Relaxed structures from a DFT study of these cases:
- the reaction O-H* + Ru(EtCp)2 → O-Ru(EtCp)* + EtCpH (Ru(EtCp)2 = bis(ethylcyclopentadienyl)ruthenium) on wurtzite CoO(0001) with 5.7 bridging OH per nm² (a model of cobalt's native oxide)
- the reaction Ru(EtCp)2 → Ru(EtCp)* + EtCp* (Ru(EtCp)2 = bis(ethylcyclopentadienyl)ruthenium) on wurtzite CoO(0001) with 5.7 bridging OH per nm² (a model of cobalt's native oxide)
- bis(ethylcyclopentadienyl)ruthenium adsorbed on wurtzite CoO(0001) with 5.7 bridging OH per nm² (a model of cobalt's native oxide)
- the reaction Ru(EtCp)2 → C14H17Ru* + H* (by C-H scission, and then H2O leaves to the gas, taking the surface's OH with it; Ru(EtCp)2 = bis(ethylcyclopentadienyl)ruthenium) on wurtzite CoO(0001) with 5.7 bridging OH per nm² (a model of cobalt's native oxide)

They can include metastable forms and reference structures, such as a clean host or a free molecule. Learned potentials proposed many of the starting structures, and made any amorphous part.

A slab (C14Co48H34O56Ru), relaxed in r2SCAN+rVV10 with the first 40 atoms held:
153
Lattice="12.7368 0 0 -6.3684 11.0304 0 0 0 30" pbc="T T F"
H 1.754 0.906 6
H 8.122 0.905 6.001
H 0.161 3.662 6
H 6.529 3.664 6.001
H -1.429 6.42 6.001
H 4.937 6.42 6
H -3.023 9.176 6.001
H 3.343 9.177 6.001
O 1.616 0.841 6.953
O 7.983 0.842 6.953
O 4.662 0.851 7.036
O 11.029 0.853 7.035
O 0.023 3.599 6.952
O 3.07 3.609 7.035
O 6.391 3.6 6.953
O 9.437 3.61 7.036
O -1.568 6.356 6.953
O 1.477 6.366 7.035
O 4.799 6.357 6.953
O 7.845 6.368 7.035
O -3.161 9.113 6.953
O -0.115 9.124 7.035
O 3.206 9.114 6.953
O 6.253 9.125 7.036
Co -0.131 1.685 7.573
Co 6.237 1.686 7.574
Co -1.722 4.443 7.574
Co 4.645 4.444 7.575
Co -3.314 7.199 7.574
Co 3.053 7.201 7.575
Co -4.906 9.958 7.574
Co 1.461 9.959 7.574
Co 3.227 1.888 7.74
Co 9.595 1.89 7.74
Co 1.635 4.645 7.739
Co 8.002 4.647 7.74
Co 0.044 7.403 7.741
Co 6.411 7.405 7.74
Co -1.549 10.16 7.74
Co 4.818 10.162 7.739
O 6.361 1.758 9.529
O -0.075 1.916 9.502
O 4.75 4.531 9.514
O -1.679 4.658 9.51
O 3.152 7.298 9.511
O -3.274 7.403 9.516
O 1.56 10.111 9.538
O -4.86 10.17 9.512
O 3.235 1.793 9.695
O 9.521 1.903 9.708
O 1.641 4.555 9.703
O 7.93 4.679 9.693
O 0.061 7.317 9.705
O 6.352 7.427 9.698
O -1.543 10.038 9.696
O 4.761 10.172 9.688
Co 1.51 0.987 10.133
Co 6.354 3.614 10.121
Co 4.757 6.386 10.118
Co -1.665 6.502 10.138
Co -3.27 9.247 10.145
Co 3.154 9.152 10.114
Co -0.084 3.752 10.156
Co 7.95 0.893 10.271
Co 11.134 1.001 10.348
Co 4.815 0.851 10.356
Co 3.223 3.629 10.383
Co 9.523 3.76 10.369
Co 1.641 6.39 10.399
Co 7.934 6.52 10.395
Co 0.056 9.152 10.397
Co 6.35 9.275 10.381
O 1.427 1.077 12.045
O 6.461 3.429 12.033
O 4.852 6.189 12.021
O 3.228 8.936 12.01
O -0.183 3.845 12.071
O -1.745 6.609 12.052
O -3.359 9.343 12.061
O 8.069 0.815 12.239
O 4.842 0.73 12.339
O 11.146 1.009 12.309
O 9.458 3.864 12.338
O 3.294 3.527 12.377
O 1.71 6.291 12.395
O 7.886 6.593 12.398
O 0.15 9.078 12.399
O 6.319 9.326 12.376
Co 6.464 1.676 12.838
Co 4.957 4.431 12.776
Co 7.777 4.68 12.831
Co 3.378 7.199 12.84
Co 4.6 10.161 12.828
Co 3.149 1.628 12.874
Co -0.046 2.055 12.852
Co 1.561 4.392 12.878
Co -1.661 4.831 12.872
Co -0.01 7.163 12.879
Co 6.174 7.43 12.865
Co -3.226 7.569 12.855
Co -1.61 9.878 12.865
Co 1.817 9.999 12.875
Co -4.824 10.338 12.852
Co 9.526 1.958 12.993
O 0.968 3.083 14.234
O -0.66 5.873 14.247
O -2.232 8.598 14.243
O 3.235 10.156 14.246
O 2.513 0.349 14.252
O 6.308 4.732 14.261
O 4.754 7.48 14.259
O 6.431 2.178 14.816
H 1.557 2.583 14.81
H 6.385 3.175 14.827
H 6.133 5.496 14.825
H -1.655 8.099 14.832
H 4.607 8.266 14.8
H -3.265 10.893 14.839
C 9.866 2.311 14.91
H -0.103 5.38 14.859
H 3.184 10.883 14.891
H 11.629 0.969 15.317
H 7.238 1.937 15.325
H 8.493 3.983 15.546
C 10.981 1.771 15.654
C 9.338 3.343 15.772
H 0.366 11.003 16.128
H 2.588 9.569 16.56
C 7.444 0.135 16.928
Ru 9.207 1.458 16.887
C 11.156 2.46 16.895
C 10.116 3.438 16.966
H 5.257 10.138 17.188
C 2.245 10.387 17.174
H 0.439 2.739 17.436
H 4.483 8.626 17.664
H 9.949 4.129 17.779
H -0.218 1.194 17.919
C -0.454 2.261 17.859
C 7.336 1.11 17.968
C 4.987 9.516 18.045
H 6.549 1.84 18.075
C 2.873 10.866 18.364
H 5.904 9.189 18.538
C 8.445 0.924 18.85
C 4.093 10.288 19.011
H -0.827 3.908 19.222
C -0.714 2.823 19.25
H 11.03 0.061 19.487
H 8.647 1.502 19.74
H 11.106 2.406 19.674
H 3.778 9.62 19.823
H 0.111 2.594 19.926

A slab (C14Co48H32O55Ru), relaxed in r2SCAN+rVV10 with the first 40 atoms held:
150
Lattice="12.7368 0 0 -6.3684 11.0304 0 0 0 30" pbc="T T F"
H 1.754 0.906 6
H 8.122 0.905 6.001
H 0.161 3.662 6
H 6.529 3.664 6.001
H -1.429 6.42 6.001
H 4.937 6.42 6
H -3.023 9.176 6.001
H 3.343 9.177 6.001
O 1.616 0.841 6.953
O 7.983 0.842 6.953
O 4.662 0.851 7.036
O 11.029 0.853 7.035
O 0.023 3.599 6.952
O 3.07 3.609 7.035
O 6.391 3.6 6.953
O 9.437 3.61 7.036
O -1.568 6.356 6.953
O 1.477 6.366 7.035
O 4.799 6.357 6.953
O 7.845 6.368 7.035
O -3.161 9.113 6.953
O -0.115 9.124 7.035
O 3.206 9.114 6.953
O 6.253 9.125 7.036
Co -0.131 1.685 7.573
Co 6.237 1.686 7.574
Co -1.722 4.443 7.574
Co 4.645 4.444 7.575
Co -3.314 7.199 7.574
Co 3.053 7.201 7.575
Co -4.906 9.958 7.574
Co 1.461 9.959 7.574
Co 3.227 1.888 7.74
Co 9.595 1.89 7.74
Co 1.635 4.645 7.739
Co 8.002 4.647 7.74
Co 0.044 7.403 7.741
Co 6.411 7.405 7.74
Co -1.549 10.16 7.74
Co 4.818 10.162 7.739
O 6.356 1.769 9.522
O -0.069 1.922 9.498
O 4.748 4.525 9.517
O -1.673 4.654 9.51
O 3.155 7.3 9.51
O -3.278 7.392 9.518
O 1.559 10.136 9.544
O -4.865 10.167 9.515
O 3.219 1.788 9.698
O 9.533 1.906 9.704
O 1.642 4.555 9.704
O 7.916 4.668 9.692
O 0.061 7.333 9.704
O 6.35 7.416 9.697
O -1.555 10.034 9.698
O 4.758 10.156 9.683
Co 4.754 6.38 10.126
Co -1.66 6.499 10.135
Co -3.282 9.234 10.149
Co 3.146 9.153 10.115
Co 1.495 0.98 10.155
Co 6.344 3.625 10.153
Co -0.08 3.751 10.174
Co 4.798 0.846 10.326
Co 7.956 0.922 10.265
Co 11.147 0.988 10.327
Co 3.221 3.626 10.39
Co 9.522 3.766 10.366
Co 1.639 6.393 10.392
Co 7.93 6.504 10.401
Co 0.056 9.167 10.396
Co 6.347 9.262 10.384
O 4.823 6.163 12.026
O -1.729 6.605 12.045
O 3.191 8.944 12.014
O 1.391 1.071 12.064
O 6.464 3.359 12.066
O -0.179 3.824 12.086
O -3.377 9.313 12.067
O 8.161 0.905 12.266
O 11.175 0.961 12.273
O 9.445 3.91 12.322
O 4.768 0.7 12.368
O 3.301 3.52 12.381
O 1.696 6.287 12.384
O 7.874 6.561 12.398
O 0.146 9.107 12.401
O 6.308 9.295 12.376
Co 6.42 1.522 12.486
Co 4.962 4.417 12.831
Co 3.355 7.201 12.833
Co -3.236 7.527 12.844
Co 4.593 10.14 12.836
Co 3.079 1.644 12.91
Co -0.077 2.04 12.924
Co 1.562 4.386 12.874
Co 7.765 4.654 12.907
Co -1.645 4.827 12.892
Co -0.007 7.177 12.877
Co 6.158 7.396 12.871
Co -1.639 9.836 12.884
Co 1.808 10.052 12.854
Co -4.842 10.318 12.852
Co 9.656 2.034 12.994
O 0.993 3.086 14.245
O 6.299 4.758 14.232
O 4.72 7.494 14.245
O -2.247 8.544 14.245
O 3.204 10.199 14.24
O 2.499 0.312 14.256
O -0.647 5.905 14.253
C 10.306 2.489 14.81
H 6.149 5.516 14.808
H -1.666 8.037 14.824
H 4.569 8.264 14.807
H -3.274 10.856 14.837
H 1.557 2.624 14.875
H -0.097 5.415 14.875
H 3.138 10.932 14.876
H 6.406 2.17 15.02
H 9.466 4.55 15.201
H 11.362 0.638 15.549
H 1.021 10.722 15.537
C 9.994 3.679 15.572
C 10.96 1.622 15.765
C 6.822 1.819 15.957
C 7.358 0.523 16.23
Ru 8.931 2.031 16.49
H 2.329 9.019 16.648
C 10.447 3.534 16.919
C 11.052 2.244 17.048
C 6.935 2.602 17.143
H 3.734 9.957 17.132
H 6.625 3.63 17.25
C 2.864 9.418 17.512
C 7.808 0.492 17.591
H -2.398 4.266 17.707
C 7.539 1.784 18.146
H 3.21 8.574 18.111
H 11.658 0.585 18.214
C 11.745 1.675 18.246
H 0.081 1.893 18.16
C 1.982 10.345 18.34
H 1.138 9.773 18.746
H 7.755 2.083 19.162
H 2.542 10.713 19.206
C 11.231 2.198 19.58
H 10.162 2.006 19.68
H -1.351 3.275 19.671
H -0.989 1.719 20.413

A slab (C14Co48H32O55Ru), relaxed in r2SCAN+rVV10 with the first 40 atoms held:
150
Lattice="12.7368 0 0 -6.3684 11.0304 0 0 0 30" pbc="T T F"
H 1.754 0.906 6.001
H 8.122 0.905 6.001
H 0.161 3.662 6
H 6.529 3.664 6.001
H -1.429 6.42 6.001
H 4.937 6.42 6.001
H -3.023 9.176 6.001
H 3.343 9.178 6.001
O 1.616 0.842 6.953
O 7.983 0.842 6.953
O 4.662 0.851 7.036
O 11.029 0.853 7.035
O 0.023 3.598 6.952
O 3.07 3.609 7.035
O 6.391 3.6 6.953
O 9.437 3.61 7.036
O -1.568 6.356 6.953
O 1.477 6.366 7.036
O 4.799 6.357 6.953
O 7.845 6.368 7.035
O -3.161 9.113 6.953
O -0.115 9.124 7.035
O 3.206 9.114 6.953
O 6.253 9.126 7.036
Co -0.131 1.685 7.573
Co 6.238 1.686 7.574
Co -1.722 4.443 7.574
Co 4.645 4.444 7.574
Co -3.314 7.199 7.574
Co 3.053 7.201 7.574
Co -4.906 9.958 7.574
Co 1.46 9.959 7.574
Co 3.228 1.888 7.74
Co 9.595 1.89 7.74
Co 1.635 4.645 7.739
Co 8.002 4.647 7.74
Co 0.044 7.403 7.741
Co 6.411 7.405 7.74
Co -1.55 10.16 7.74
Co 4.818 10.162 7.739
O 6.341 1.789 9.513
O -0.046 1.864 9.522
O -1.666 4.603 9.514
O 4.765 4.573 9.5
O -3.207 7.335 9.538
O 3.125 7.292 9.527
O -4.821 10.112 9.521
O 1.59 10.076 9.502
O 3.233 1.824 9.692
O 9.565 1.884 9.686
O 1.627 4.596 9.706
O 7.922 4.679 9.686
O 0.014 7.335 9.725
O 6.374 7.417 9.707
O -1.566 10.12 9.694
O 4.782 10.165 9.704
Co 1.561 0.937 10.124
Co 7.949 0.889 10.133
Co 6.343 3.63 10.138
Co -0.065 3.715 10.142
Co 4.753 6.411 10.13
Co 3.171 9.144 10.138
Co -3.214 9.192 10.142
Co -1.635 6.403 10.239
Co 3.234 3.67 10.347
Co 9.499 3.737 10.336
Co 0.034 9.211 10.347
Co 4.812 0.92 10.421
Co 11.141 0.984 10.386
Co 1.598 6.421 10.429
Co 7.956 6.506 10.409
Co 6.365 9.257 10.397
O 8.049 0.736 12.031
O 1.542 0.911 12.049
O 6.4 3.45 12.04
O 4.802 6.227 12.038
O 3.234 8.957 12.045
O -0.098 3.782 12.07
O -3.223 9.147 12.066
O -1.596 6.274 12.19
O 3.285 3.63 12.309
O 9.397 3.782 12.279
O 0.074 9.268 12.309
O 4.834 0.917 12.393
O 11.119 1.05 12.381
O 7.91 6.571 12.417
O 6.314 9.308 12.404
O 1.564 6.387 12.476
Co 0.068 1.96 12.714
Co 1.565 4.457 12.839
Co 4.936 4.476 12.838
Co -3.092 7.375 12.782
Co -0.113 7.388 12.806
Co 1.778 10.027 12.83
Co -4.716 10.167 12.76
Co 6.548 1.712 12.857
Co 9.399 1.913 12.929
Co 7.752 4.643 12.876
Co 3.32 7.213 12.861
Co 6.172 7.4 12.892
Co 4.596 10.17 12.866
Co 3.104 1.778 13.035
Co -1.652 4.489 13.026
Co -1.667 10.079 13.024
O 1.456 2.774 14.042
O -1.652 8.23 14.04
O -3.355 10.95 14.085
O 6.302 4.788 14.246
O 7.93 1.96 14.269
O 4.719 7.504 14.27
O 3.166 10.288 14.25
H 9.414 0.027 14.821
H 6.152 5.542 14.828
H 4.582 8.276 14.831
H 11.741 1.708 14.863
H 7.864 2.667 14.92
H 1.074 2.901 14.926
C -1.859 3.807 14.885
H 0.726 6.782 14.994
H -1.613 8.191 14.999
H -3.47 10.947 15.038
H 8.582 5.75 15.262
H -2.54 6.417 15.318
C 11.158 2.468 15.373
H 0.949 8.45 15.565
C 1.106 7.399 15.817
C 10.088 4.412 15.936
H 1.943 4.796 15.875
C -3.239 5.784 15.873
H 2.185 7.232 15.875
C 10.554 2.261 16.653
Ru -0.719 3.847 16.82
C 1.354 4.604 16.761
C 9.888 3.472 17.001
C 0.409 7.016 17.114
H -0.652 7.288 17.072
H -3.906 7.442 17.102
H 10.596 1.359 17.246
H 1.847 2.465 17.225
C -3.572 6.409 17.221
C 0.541 5.56 17.447
C 1.308 3.366 17.478
H 8.366 5.863 17.726
H 9.341 3.649 17.915
H -2.698 6.4 17.877
H 0.834 7.602 17.938
C 0.464 3.552 18.615
C -0.01 4.899 18.59
H -0.662 5.353 19.323
H 0.23 2.809 19.361

A slab (C14Co48H32O55Ru), relaxed in r2SCAN+rVV10 with the first 40 atoms held:
150
Lattice="12.7368 0 0 -6.3684 11.0304 0 0 0 30" pbc="T T F"
H 1.754 0.906 6.001
H 8.122 0.905 6.001
H 0.161 3.662 6
H 6.529 3.664 6.001
H -1.429 6.42 6.001
H 4.937 6.42 6.001
H -3.023 9.176 6.001
H 3.343 9.178 6.001
O 1.616 0.842 6.953
O 7.983 0.842 6.953
O 4.662 0.851 7.036
O 11.029 0.853 7.035
O 0.023 3.598 6.952
O 3.07 3.609 7.035
O 6.391 3.6 6.953
O 9.437 3.61 7.036
O -1.568 6.356 6.953
O 1.477 6.366 7.036
O 4.799 6.357 6.953
O 7.845 6.368 7.035
O -3.161 9.113 6.953
O -0.115 9.124 7.035
O 3.206 9.114 6.953
O 6.253 9.126 7.036
Co -0.131 1.685 7.573
Co 6.238 1.686 7.574
Co -1.722 4.443 7.574
Co 4.645 4.444 7.574
Co -3.314 7.199 7.574
Co 3.053 7.201 7.574
Co -4.906 9.958 7.574
Co 1.46 9.959 7.574
Co 3.228 1.888 7.74
Co 9.595 1.89 7.74
Co 1.635 4.645 7.739
Co 8.002 4.647 7.74
Co 0.044 7.403 7.741
Co 6.411 7.405 7.74
Co -1.55 10.16 7.74
Co 4.818 10.162 7.739
O -0.074 1.844 9.514
O 6.349 1.815 9.502
O 4.718 4.534 9.528
O -1.613 4.576 9.539
O 3.179 7.318 9.5
O -3.221 7.356 9.521
O -4.821 10.139 9.523
O 1.562 10.06 9.512
O 3.217 1.842 9.711
O 9.513 1.92 9.685
O 1.607 4.579 9.721
O 7.966 4.657 9.707
O 0.026 7.36 9.696
O 6.377 7.41 9.702
O -1.545 10.099 9.693
O 4.787 10.156 9.684
Co 7.931 0.874 10.131
Co 1.526 0.959 10.148
Co 6.344 3.651 10.134
Co 4.764 6.389 10.127
Co -3.216 9.211 10.129
Co 3.171 9.162 10.131
Co -0.039 3.646 10.237
Co -1.619 6.431 10.15
Co 11.091 0.978 10.336
Co 1.627 6.452 10.348
Co 4.82 0.911 10.356
Co 3.189 3.669 10.433
Co 9.549 3.746 10.408
Co 7.962 6.501 10.388
Co 0.034 9.192 10.42
Co 6.364 9.259 10.385
O 7.984 0.689 12.031
O 6.399 3.473 12.044
O 4.825 6.213 12.033
O 3.265 9.006 12.027
O 1.486 1.02 12.078
O -1.621 6.379 12.078
O -3.238 9.187 12.055
O 0.018 3.518 12.188
O 4.867 0.863 12.322
O 10.988 1.021 12.278
O 1.667 6.501 12.311
O 9.512 3.807 12.415
O 7.916 6.56 12.391
O 0.049 9.181 12.392
O 6.335 9.322 12.378
O 3.165 3.634 12.482
Co -4.72 10.228 12.723
Co 3.149 1.698 12.842
Co 6.524 1.714 12.836
Co 4.918 4.475 12.847
Co -1.484 4.605 12.784
Co 1.495 4.629 12.833
Co 3.369 7.27 12.832
Co -3.115 7.41 12.759
Co 1.76 9.982 12.848
Co 9.339 1.875 12.871
Co 7.782 4.651 12.877
Co 6.194 7.413 12.862
Co 4.613 10.181 12.936
Co -0.066 1.738 13.028
Co -0.069 7.31 13.029
Co -1.676 10.043 13.041
O 3.017 0.002 14.062
O -0.025 5.444 14.059
O -1.758 8.186 14.09
O 7.89 2.011 14.244
O 6.33 4.813 14.238
O 4.761 7.533 14.245
O 3.132 10.223 14.259
H 7.756 2.76 14.836
H 6.193 5.584 14.801
H 4.639 8.298 14.821
C -0.346 1.052 14.875
H 6.931 10.003 14.887
H 3.072 10.92 14.922
H 2.651 0.124 14.951
H 2.821 2.744 15.009
H -0.015 5.397 15.018
H -1.884 8.183 15.042
H 10.035 2.975 15.114
H 5.33 2.939 15.216
H -1.095 3.637 15.312
C 6.279 10.734 15.354
H 4.775 1.296 15.579
C 10.903 2.99 15.792
C 11.488 1.614 15.86
C 4.741 2.337 15.912
C 3.308 2.852 15.99
H 3.314 3.929 16.191
C 5.552 10.479 16.561
C 11.195 0.636 16.87
Ru 0.581 1.064 16.908
H 5.228 2.393 16.889
H -2.624 4.604 17.002
C 2.498 2.17 17.054
C 10.465 3.578 17.126
H 5.553 9.562 17.132
H 3.381 0.108 17.153
C 2.669 0.827 17.531
H 9.646 3.003 17.564
H 10.557 0.777 17.731
H -1.444 3.576 17.838
H 1.173 3.809 17.795
C 1.508 2.785 17.883
C 1.805 0.628 18.651
C 1.084 1.841 18.869
H -4.651 10.754 19.233
H 0.354 2.015 19.645
